Relaxed structures: CaRuPb2O6

In CaRuPb2O6, every Ca atom was replaced by Sr or Ba. Each began in the structure of CaRuPb2O6, and the atoms and the lattice relaxed within its symmetry.

CaRuPb2O6 (R-3), spin-polarized, relaxed in BLYP (VASP):
{"group": "R-3", "cell": {"a": 6.038, "c": 13.968}, "sites": [["Ca", "3a", 0, 0, 0], ["O", "18f", 0.0483, 0.4367, 0.2505], ["Pb", "6c", 0, 0, 0.2675], ["Ru", "3b", 0, 0, 0.5]]}

CaRuPb2O6 (R-3), spin-polarized, relaxed in OFR2 (VASP):
{"group": "R-3", "cell": {"a": 5.912, "c": 13.485}, "sites": [["Ca", "3a", 0, 0, 0], ["O", "18f", 0.0479, 0.4347, 0.2512], ["Pb", "6c", 0, 0, 0.2638], ["Ru", "3b", 0, 0, 0.5]]}

CaRuPb2O6 (R-3), spin-polarized, relaxed in HISS (our DFT code):
{"group": "R-3", "cell": {"a": 5.901, "c": 13.481}, "sites": [["Ca", "3a", 0, 0, 0], ["O", "18f", 0.0456, 0.2786, 0.5858], ["Pb", "6c", 0, 0, 0.2687], ["Ru", "3b", 0, 0, 0.5]]}

CaRuPb2O6 (R-3), spin-polarized, relaxed in HSE06 (our DFT code):
{"group": "R-3", "cell": {"a": 5.925, "c": 13.563}, "sites": [["Ca", "3a", 0, 0, 0], ["O", "18f", 0.0502, 0.2809, 0.5849], ["Pb", "6c", 0, 0, 0.2681], ["Ru", "3b", 0, 0, 0.5]]}

SrRuPb2O6 (R-3), spin-polarized, relaxed in PBEsol (our DFT code):
{"group": "R-3", "cell": {"a": 6.084, "c": 13.577}, "sites": [["O", "18f", 0.0353, 0.269, 0.5847], ["Pb", "6c", 0, 0, 0.2701], ["Ru", "3b", 0, 0, 0.5], ["Sr", "3a", 0, 0, 0]]}

SrRuPb2O6 (R-3), spin-polarized, relaxed in BLYP (VASP):
{"group": "R-3", "cell": {"a": 6.246, "c": 14.108}, "sites": [["O", "18f", 0.0351, 0.2677, 0.5841], ["Pb", "6c", 0, 0, 0.2743], ["Ru", "3b", 0, 0, 0.5], ["Sr", "3a", 0, 0, 0]]}

SrRuPb2O6 (R-3), spin-polarized, relaxed in OFR2 (VASP):
{"group": "R-3", "cell": {"a": 6.108, "c": 13.565}, "sites": [["O", "18f", 0.034, 0.2683, 0.5853], ["Pb", "6c", 0, 0, 0.2699], ["Ru", "3b", 0, 0, 0.5], ["Sr", "3a", 0, 0, 0]]}

SrRuPb2O6 (R-3), spin-polarized, relaxed in HISS (our DFT code):
{"group": "R-3", "cell": {"a": 6.088, "c": 13.586}, "sites": [["O", "18f", 0.0253, 0.2615, 0.5866], ["Pb", "6c", 0, 0, 0.2746], ["Ru", "3b", 0, 0, 0.5], ["Sr", "3a", 0, 0, 0]]}

SrRuPb2O6 (R-3), spin-polarized, relaxed in HSE06 (our DFT code):
{"group": "R-3", "cell": {"a": 6.118, "c": 13.666}, "sites": [["O", "18f", 0.0309, 0.2642, 0.5855], ["Pb", "6c", 0, 0, 0.2743], ["Ru", "3b", 0, 0, 0.5], ["Sr", "3a", 0, 0, 0]]}

BaRuPb2O6 (R-3), spin-polarized, relaxed in PBEsol (our DFT code):
{"group": "R-3", "cell": {"a": 6.273, "c": 13.709}, "sites": [["Ba", "3a", 0, 0, 0], ["O", "18f", 0.0182, 0.2535, 0.5846], ["Pb", "6c", 0, 0, 0.2754], ["Ru", "3b", 0, 0, 0.5]]}

BaRuPb2O6 (R-3), spin-polarized, relaxed in BLYP (VASP):
{"group": "R-3", "cell": {"a": 6.449, "c": 14.255}, "sites": [["Ba", "3a", 0, 0, 0], ["O", "18f", 0.0184, 0.2521, 0.584], ["Pb", "6c", 0, 0, 0.2797], ["Ru", "3b", 0, 0, 0.5]]}

BaRuPb2O6 (R-3), spin-polarized, relaxed in OFR2 (VASP):
{"group": "R-3", "cell": {"a": 6.29, "c": 13.672}, "sites": [["Ba", "3a", 0, 0, 0], ["O", "18f", 0.0176, 0.2534, 0.5853], ["Pb", "6c", 0, 0, 0.2747], ["Ru", "3b", 0, 0, 0.5]]}

BaRuPb2O6 (R-3), spin-polarized, relaxed in HISS (our DFT code):
{"group": "R-3", "cell": {"a": 6.274, "c": 13.759}, "sites": [["Ba", "3a", 0, 0, 0], ["O", "18f", 0.0066, 0.2451, 0.5863], ["Pb", "6c", 0, 0, 0.2799], ["Ru", "3b", 0, 0, 0.5]]}

BaRuPb2O6 (R-3), spin-polarized, relaxed in HSE06 (our DFT code):
{"group": "R-3", "cell": {"a": 6.311, "c": 13.838}, "sites": [["Ba", "3a", 0, 0, 0], ["O", "18f", 0.0122, 0.2478, 0.5854], ["Pb", "6c", 0, 0, 0.2801], ["Ru", "3b", 0, 0, 0.5]]}

BaRuPb2O6 (R-3), held on the lattice of CaRuPb2O6, spin-polarized, relaxed in r2SCAN (our DFT code):
{"group": "R-3", "cell": {"a": 5.936, "c": 13.548}, "sites": [["Ba", "3a", 0, 0, 0], ["O", "18f", 0.014, 0.2612, 0.5839], ["Pb", "6c", 0, 0, 0.2648], ["Ru", "3b", 0, 0, 0.5]]}

BaRuPb2O6 (R-3), held on the lattice of CaRuPb2O6, spin-polarized, relaxed in PBEsol (our DFT code) (doubtful):
{"group": "R-3", "cell": {"a": 5.895, "c": 13.486}, "sites": [["Ba", "3a", 0, 0, 0], ["O", "18f", 0.0159, 0.2636, 0.5835], ["Pb", "6c", 0, 0, 0.2646], ["Ru", "3b", 0, 0, 0.5]]}

BaRuPb2O6 (R-3), held on the lattice of CaRuPb2O6, spin-polarized, relaxed in BLYP (VASP):
{"group": "R-3", "cell": {"a": 6.038, "c": 13.968}, "sites": [["Ba", "3a", 0, 0, 0], ["O", "18f", 0.0174, 0.2635, 0.5826], ["Pb", "6c", 0, 0, 0.2681], ["Ru", "3b", 0, 0, 0.5]]}

BaRuPb2O6 (R-3), held on the lattice of CaRuPb2O6, spin-polarized, relaxed in OFR2 (VASP) (doubtful):
{"group": "R-3", "cell": {"a": 5.912, "c": 13.483}, "sites": [["Ba", "3a", 0, 0, 0], ["O", "18f", 0.0154, 0.2634, 0.5839], ["Pb", "6c", 0, 0, 0.2645], ["Ru", "3b", 0, 0, 0.5]]}

BaRuPb2O6 (R-3), held on the lattice of CaRuPb2O6, spin-polarized, relaxed in HISS (our DFT code):
{"group": "R-3", "cell": {"a": 5.903, "c": 13.478}, "sites": [["Ba", "3a", 0, 0, 0], ["O", "18f", 0.006, 0.2556, 0.5852], ["Pb", "6c", 0, 0, 0.2685], ["Ru", "3b", 0, 0, 0.5]]}

BaRuPb2O6 (R-3), held on the lattice of CaRuPb2O6, spin-polarized, relaxed in HSE06 (our DFT code):
{"group": "R-3", "cell": {"a": 5.926, "c": 13.561}, "sites": [["Ba", "3a", 0, 0, 0], ["O", "18f", 0.0112, 0.2589, 0.5842], ["Pb", "6c", 0, 0, 0.268], ["Ru", "3b", 0, 0, 0.5]]}
